Relaxed structures: R-3m Bi(0001) on C2/c CaGa4O7(20-1)

4 cells of Bi(0001) on 1 of CaGa4O7(20-1), with [1-210] along [112]; the film is strained by +0.8% and −4.9% in the plane and +3.5% along its normal. The learned potential PET-MAD placed the film on the substrate, for up to three pairs of terminations. DFT then relaxed up to 6 Å on each side of the interface, with the rest of the substrate held and the rest of the film rigid, and the same atoms of each slab alone.

The interface (Bi24Ca8Ga32O56), relaxed in r2SCAN+rVV10:
120
Lattice="8.7373 0 0 3.9803 7.7781 0 0 0 44.8" pbc="T T F"
O 6.101 6.175 6.779
Ga 5.01 7.259 7.708
Ga 7.327 5.466 7.802
O 1.759 1.065 8.106
O 3.518 6.624 8.361
O 8.73 6.382 8.464
Ca 4.213 1.067 8.619
O 7.612 4.022 8.831
O 4.654 3.27 9.127
O 6.398 1.181 9.194
Ga 11.44 7.605 9.646
Ga 6.324 2.954 9.697
Ga 1.407 1.774 9.796
Ga 9.122 5.041 9.754
O 10.174 3.579 10
O 3.013 1.187 10.497
O 8.843 0.708 10.645
Ca 3.535 4.3 10.718
O 10.704 6.246 10.696
O 8.194 5.685 11.257
O 6.593 3.268 11.493
O 5.104 5.804 11.659
Ga 6.691 4.994 12.101
Ga 9.568 6.567 12.146
Ga 4.606 7.477 12.13
Ga 3.527 1.27 12.219
O 5.104 0.454 12.615
O 3.704 3.01 12.763
O 2.007 0.548 13.047
Ca 6.734 1.923 13.312
O 11.938 7.701 13.312
O 10.111 5.505 13.577
O 7.184 5.096 13.86
O 8.788 2.699 14.054
Ga 1.27 1.45 14.511
Ga 3.963 3.342 14.54
Ga 8.817 4.474 14.47
Ga 11.509 6.366 14.499
O 3.992 5.117 14.956
O 5.595 2.72 15.15
O 2.668 2.311 15.433
O 0.842 0.115 15.698
Ca 6.045 5.893 15.698
O 10.772 7.268 15.963
O 9.075 4.848 16.246
O 7.672 7.367 16.439
Ga 8.195 0.341 16.885
Ga 3.135 1.245 16.896
Ga 6.046 2.779 16.926
Ga 9.265 6.585 16.856
O 7.639 1.997 17.342
O 6.236 4.516 17.535
O 4.538 2.096 17.819
O 1.751 1.471 18.084
Ca 9.265 3.471 18.084
O 3.905 7.053 18.348
O 9.715 6.644 18.632
O 2.582 4.247 18.825
Ga 11.348 6.022 19.241
Ga 1.322 0.136 19.271
Ga 3.802 2.998 19.282
Ga 6.494 4.89 19.311
O 6.523 6.665 19.728
O 8.127 4.268 19.921
O 5.199 3.859 20.204
O 3.373 1.663 20.469
Ca 8.576 7.441 20.469
O 0.609 1.049 20.727
O 11.57 6.393 20.999
O 6.221 1.191 21.184
Ga 7.801 0.363 21.522
Ga 2.014 1.899 21.675
Ga 5.665 2.834 21.706
Ga 8.568 4.303 21.704
O 10.184 3.561 22.082
O 8.691 6.07 22.225
O 7.109 3.579 22.713
O 4.275 3.045 22.88
Ca 3.082 5.051 22.879
O 2.463 0.859 23.17
O 8.234 0.252 23.279
O 5.195 5.763 23.547
Ga 9.062 6.588 23.926
Ga 5.126 7.53 23.952
Ga 3.873 1.746 24.105
Ga 6.445 4.631 24.178
O 5.241 0.565 24.32
O 10.458 5.588 24.654
Ca 7.287 1.552 24.82
O 7.827 5.581 24.971
O 9.051 2.868 25.426
O 5.968 3.351 25.41
O 1.041 0.144 25.712
O 3.214 2.424 25.673
Ga 9.312 4.636 25.757
Ga 1.562 1.8 26.282
Bi 4.604 3.826 27.006
Bi 7.541 7.483 27.693
Bi 7.563 0.463 27.974
Bi 9.275 4.651 28.483
Bi 1.417 1.69 29.049
Bi 5.174 1.8 29.303
Bi 6.377 5.328 29.381
Bi 3.028 5.858 29.689
Bi 3.238 3.213 32.129
Bi 7.615 3.231 32.105
Bi 5.256 7.126 32.13
Bi 9.632 7.08 32.08
Bi 3.43 0.673 33.761
Bi 7.799 0.673 33.761
Bi 5.421 4.561 33.761
Bi 9.789 4.561 33.761
Bi 1.272 2.032 36.368
Bi 5.64 2.032 36.368
Bi 3.262 5.921 36.368
Bi 7.63 5.921 36.368
Bi 3.439 3.354 38.02
Bi 7.807 3.354 38.02
Bi 5.429 7.244 38.02
Bi 9.798 7.244 38.02

The strained slab of R-3m Bi(0001) alone (Bi24), relaxed in r2SCAN+rVV10:
24
Lattice="8.7373 0 0 3.9803 7.7781 0 0 0 24" pbc="T T F"
Bi 3.276 0.598 6.932
Bi 7.644 0.598 6.933
Bi 5.266 4.487 6.933
Bi 9.635 4.487 6.933
Bi 1.069 1.921 8.58
Bi 5.438 1.922 8.58
Bi 3.06 5.811 8.58
Bi 7.428 5.811 8.58
Bi 3.268 3.259 11.176
Bi 7.638 3.26 11.176
Bi 5.259 7.149 11.177
Bi 9.627 7.149 11.177
Bi 3.443 0.694 12.81
Bi 7.811 0.694 12.81
Bi 5.433 4.582 12.81
Bi 9.801 4.582 12.81
Bi 1.284 2.053 15.417
Bi 5.652 2.053 15.417
Bi 3.274 5.942 15.417
Bi 7.643 5.942 15.417
Bi 3.451 3.376 17.068
Bi 7.819 3.376 17.068
Bi 5.441 7.264 17.068
Bi 9.81 7.264 17.068
